Relaxed surfaces of Cs2AuH2 (P21/m)

Miller indices refer to the conventional cell with roughly a = 9.5 Å, b = 6.0 Å, c = 11.1 Å, beta = 102.8°. A slab's termination, or an adsorbate's site, needn't be the most stable one. Unless it was free, the lattice is the bulk crystal's, which may come from another functional.

A (10-1) slab (8 Au, 16 Cs and 16 H atoms), relaxed in r2SCAN+rVV10:
40
Lattice="6.0281 0 0 0 12.888 0 0 0 30.7046" pbc="T T F"
Cs 4.521 3.61 8.265
H 1.507 3.491 8.63
Cs 4.521 9.425 8.658
Au 4.521 0.274 9
H 1.507 9.205 9.016
H 4.521 6.351 9.59
Cs 1.507 6.448 10.038
Au 1.507 2.659 10.056
Cs 1.507 11.812 10.469
H 4.521 11.172 11.152
H 1.507 1.857 11.48
Cs 4.521 1.171 12.383
Au 4.521 10.328 12.557
Cs 4.521 6.585 12.815
H 1.507 6.547 13.017
H 4.521 3.781 13.77
Cs 1.507 3.661 13.934
H 4.521 9.47 13.961
Au 1.507 12.721 14.127
Cs 1.507 9.075 14.569
Cs 4.521 11.607 16.136
Au 4.521 7.961 16.577
H 1.507 11.212 16.744
Cs 4.521 4.133 16.771
H 1.507 4.012 16.935
H 4.521 1.247 17.687
Cs 1.507 1.209 17.89
Au 1.507 10.354 18.148
Cs 1.507 6.623 18.322
H 4.521 5.937 19.225
H 1.507 9.51 19.552
Cs 4.521 8.869 20.236
Au 4.521 5.135 20.649
Cs 4.521 1.346 20.667
H 1.507 1.443 21.114
Au 1.507 7.52 21.704
H 4.521 11.477 21.688
Cs 1.507 11.257 22.047
H 4.521 4.303 22.074
Cs 1.507 4.184 22.439

A (101) slab (8 Au, 16 Cs and 16 H atoms), relaxed in r2SCAN+rVV10 with the first 13 atoms held:
40
Lattice="6.0281 0 0 0 16.083 0 0 0 28.5643" pbc="T T F"
Au 1.507 15.315 12.022
H 4.521 11.099 12.118
Cs 1.507 11.625 12.699
H 1.507 0.457 13.114
Cs 4.521 1.054 13.629
Au 4.521 13.489 14.022
Cs 1.507 6.502 14.545
H 4.521 6.549 14.543
H 1.507 9.534 14.839
Cs 4.521 9.581 14.836
Au 1.507 2.594 15.36
Cs 1.507 15.029 15.752
H 4.521 15.626 16.267
Cs 1.507 15.344 8.037
H 4.521 15.643 8.219
Cs 4.521 2.427 8.48
H 1.507 2.304 8.554
Au 1.507 11.824 9.231
Cs 1.507 8.457 9.316
H 4.521 8.741 9.813
Cs 4.521 13.544 10.3
H 1.507 14.119 10.901
Au 4.521 9.926 10.965
H 4.521 3.171 11.447
H 1.507 6.265 11.385
Cs 1.507 3.075 11.462
Cs 4.521 6.155 11.668
Cs 4.521 4.352 16.57
Au 4.521 0.727 17.414
H 1.507 5.215 17.358
Cs 1.507 9.968 17.726
H 1.507 12.936 17.883
Cs 4.521 13.086 17.944
H 4.521 10.011 17.98
H 4.521 1.865 18.589
Au 1.507 6.307 18.579
Cs 1.507 2.678 19.165
H 1.507 7.44 19.78
Au 4.521 4.519 19.957
Cs 4.521 7.837 20.077

A (10-2) slab (12 Au, 24 Cs and 24 H atoms), relaxed in r2SCAN+rVV10:
60
Lattice="6.0281 0 0 0 19.6519 0 0 0 31.4831" pbc="T T F"
Au 4.521 5.445 8.655
Cs 1.507 3.431 9.048
Cs 1.507 13.991 9.053
H 4.521 14.086 9.065
Cs 4.521 8.74 9.179
H 1.507 8.268 9.377
Cs 4.521 17.112 9.435
H 4.521 2.457 9.517
H 1.507 16.87 9.575
Au 1.507 6.889 10.287
Au 4.521 1.144 10.493
H 1.507 5.554 11.237
H 4.521 19.448 11.443
H 4.521 10.264 11.775
Cs 1.507 18.779 11.842
Cs 4.521 4.598 11.932
H 1.507 13.128 11.967
Cs 4.521 13.341 11.995
Cs 1.507 10.126 12.064
Au 1.507 2.637 12.795
Au 4.521 16.976 13.385
Cs 4.521 0.868 14.245
Cs 1.507 6.203 14.253
H 4.521 6.373 14.325
Cs 1.507 14.942 14.407
H 1.507 0.186 14.695
H 1.507 9.189 14.844
Cs 4.521 9.29 14.764
H 4.521 14.323 14.934
Au 1.507 18.476 15.61
Au 4.521 12.977 15.873
H 1.507 17.13 16.549
H 4.521 2.613 16.639
Cs 1.507 2.511 16.719
H 4.521 11.615 16.788
Cs 4.521 16.511 17.076
H 1.507 5.428 17.158
Cs 4.521 5.598 17.23
Cs 1.507 10.934 17.238
Au 1.507 14.478 18.098
Au 4.521 9.165 18.688
Cs 4.521 1.676 19.419
Cs 1.507 18.113 19.488
H 4.521 18.326 19.516
Cs 1.507 7.203 19.551
Cs 4.521 12.674 19.641
H 1.507 1.538 19.708
H 1.507 12.005 20.04
H 4.521 6.247 20.246
Au 1.507 10.657 20.99
Au 4.521 4.913 21.196
H 4.521 14.583 21.908
H 1.507 9.344 21.966
Cs 1.507 14.341 22.048
H 4.521 3.534 22.106
Cs 1.507 3.062 22.304
Cs 4.521 8.371 22.435
H 1.507 17.368 22.418
Cs 4.521 17.462 22.43
Au 1.507 6.356 22.828

A (100) slab (8 Au, 16 Cs and 16 H atoms), relaxed in r2SCAN+rVV10:
40
Lattice="6.0281 0 0 0 11.117 0 0 0 34.2234" pbc="T T F"
Cs 1.507 8.043 8.362
H 4.521 7.619 8.723
Cs 4.521 4.461 8.807
H 1.507 5.085 8.764
Au 1.507 10.971 10.154
Au 4.521 8.003 10.33
Cs 1.507 3.398 11.456
H 4.521 3.372 11.503
H 4.521 8.37 11.921
Cs 4.521 0.378 12.052
H 1.507 0.622 12.9
Cs 1.507 8.633 12.947
H 1.507 5.675 13.485
Cs 4.521 5.689 13.506
Au 1.507 0.937 14.509
Au 4.521 9.327 15.064
H 1.507 1.277 16.119
H 4.521 4.347 16.195
Cs 1.507 4.361 16.238
Cs 4.521 1.464 16.818
Cs 1.507 9.654 17.406
H 1.507 6.77 18.029
Cs 4.521 6.756 17.986
H 4.521 9.84 18.105
Au 1.507 1.79 19.16
Au 4.521 10.181 19.714
Cs 1.507 5.428 20.717
H 4.521 5.442 20.738
Cs 4.521 2.484 21.277
H 4.521 10.495 21.323
Cs 1.507 10.739 22.171
H 1.507 2.747 22.302
H 1.507 7.745 22.72
Cs 4.521 7.719 22.767
Au 1.507 3.114 23.893
Au 4.521 0.146 24.069
Cs 1.507 6.656 25.416
H 1.507 3.498 25.5
H 4.521 6.032 25.459
Cs 4.521 3.074 25.861

A (102) slab (12 Au, 24 Cs and 24 H atoms), relaxed in r2SCAN+rVV10 with the first 24 atoms held:
60
Lattice="6.0281 0 0 0 23.9024 0 0 0 29.6229" pbc="T T F"
Au 1.507 2.679 12.464
Au 4.521 21.224 12.554
Cs 1.507 10.517 12.884
H 4.521 10.471 12.856
Cs 4.521 4.827 13.244
H 1.507 5.489 13.665
Cs 1.507 23.168 13.813
H 4.521 23.881 14.15
Au 1.507 6.948 14.415
H 1.507 17.628 14.392
Cs 4.521 17.673 14.378
Au 4.521 1.449 14.878
Cs 1.507 14.627 14.915
H 4.521 14.672 14.9
H 1.507 8.42 15.142
Cs 4.521 9.132 15.48
H 4.521 2.909 15.628
Cs 1.507 3.571 16.048
H 1.507 21.829 16.436
Cs 4.521 21.784 16.408
Au 1.507 11.077 16.739
Au 4.521 5.719 16.828
H 4.521 18.869 17.131
Cs 1.507 18.914 17.159
Au 1.507 18.136 8.62
Cs 4.521 20.117 8.919
Cs 1.507 14.905 9.356
H 1.507 21.053 9.381
H 4.521 15.334 9.605
Au 1.507 22.507 10.139
Cs 4.521 8.907 10.24
H 1.507 8.846 10.341
Au 4.521 16.759 10.443
Cs 1.507 5.801 10.515
H 4.521 5.976 10.526
H 1.507 0.095 10.842
Cs 4.521 0.749 11.155
H 4.521 18.146 11.312
Cs 1.507 19.177 11.854
H 1.507 13.459 11.991
Cs 4.521 13.483 12.247
Cs 4.521 13.128 17.436
H 1.507 14.202 17.982
Cs 1.507 7.687 18.107
H 4.521 8.447 18.368
Cs 4.521 2.331 18.696
H 1.507 2.206 18.772
Au 1.507 15.575 18.874
H 4.521 23.106 19.12
Cs 1.507 23.195 19.135
Au 4.521 9.881 19.181
H 1.507 16.987 19.734
Cs 4.521 17.456 19.835
H 4.521 11.278 20.033
Cs 1.507 12.22 20.383
Au 4.521 14.239 20.636
H 1.507 6.385 20.769
Cs 4.521 6.579 20.839
H 4.521 3.657 21.392
Cs 1.507 3.546 21.515

A (211) slab (16 Au, 32 Cs and 32 H atoms), relaxed in r2SCAN+rVV10:
80
Lattice="12.6462 0 0 -3.9171 14.792 0 0 0 28.8221" pbc="T T F"
H 3.41 5.253 8.01
H -2.554 14.324 8.321
H 8.335 8.118 8.717
Cs 6.314 6.167 9.17
Cs 2.295 7.918 9.171
Au 3.252 4.241 9.293
Cs -1.756 9.207 9.438
Au 1.404 11.634 9.396
Au -2.712 13.13 9.436
Cs 4.483 13.682 9.359
Cs 4.203 0.329 9.566
Cs 0.336 2.032 9.889
Cs 7.107 10.439 10.018
Cs 9.217 3.293 10.103
H 6.929 1.269 10.364
Au -0.317 5.905 10.361
H 3.114 3.191 10.548
H 4.873 8.438 10.478
H -2.884 11.918 10.53
H 10.443 0.64 10.555
H 0.576 9.247 11.269
H 7.499 5.056 11.686
H 5.459 12.293 11.74
H 11.46 3.598 12.065
Au 0.371 8.077 12.406
Cs 3.27 10.439 12.359
Cs 5.432 3.044 12.525
Cs -0.545 11.962 12.49
Au 2.352 0.835 12.652
Cs 8.05 13.539 12.667
Au 9.275 9.72 12.843
Cs 1.598 4.432 12.998
Cs 8.228 0.051 13.112
Cs 10.004 6.058 13.076
Cs 6.17 7.465 13.112
Au 11.184 2.401 13.161
H 0.217 7.012 13.646
H 2.018 12.875 13.794
H 4.205 5.434 13.967
H 10.903 1.218 14.265
H -2.174 13.574 14.558
H 4.524 9.358 14.855
H 6.711 1.917 15.028
H 8.512 7.78 15.176
Cs 2.559 7.327 15.71
Cs -1.275 8.734 15.746
Au -2.455 12.391 15.661
Cs 0.502 14.741 15.71
Cs 7.131 10.36 15.824
Au -0.546 5.072 15.979
Cs 0.679 1.253 16.155
Au 6.377 13.957 16.17
Cs 9.274 2.83 16.333
Cs 3.297 11.748 16.297
Au 8.358 6.715 16.416
Cs 5.46 4.353 16.463
H -2.731 11.194 16.757
H 3.271 2.499 17.082
H 1.231 9.736 17.136
H 8.153 5.545 17.553
H 11.613 2.874 18.292
H 3.856 6.354 18.344
H 5.615 11.601 18.274
H -1.714 14.152 18.267
Au 9.046 8.887 18.461
H 1.8 13.523 18.458
Cs -0.488 11.499 18.719
Cs 1.623 4.353 18.804
Cs 8.393 12.76 18.934
Cs 4.526 14.463 19.256
Au 11.441 1.662 19.386
Au 7.325 3.158 19.426
Cs 10.485 5.585 19.384
Cs 4.246 1.11 19.463
Au 5.477 10.551 19.529
Cs 6.434 6.874 19.652
Cs 2.415 8.625 19.652
H 0.394 6.674 20.105
H 11.284 0.468 20.502
H 5.319 9.539 20.812
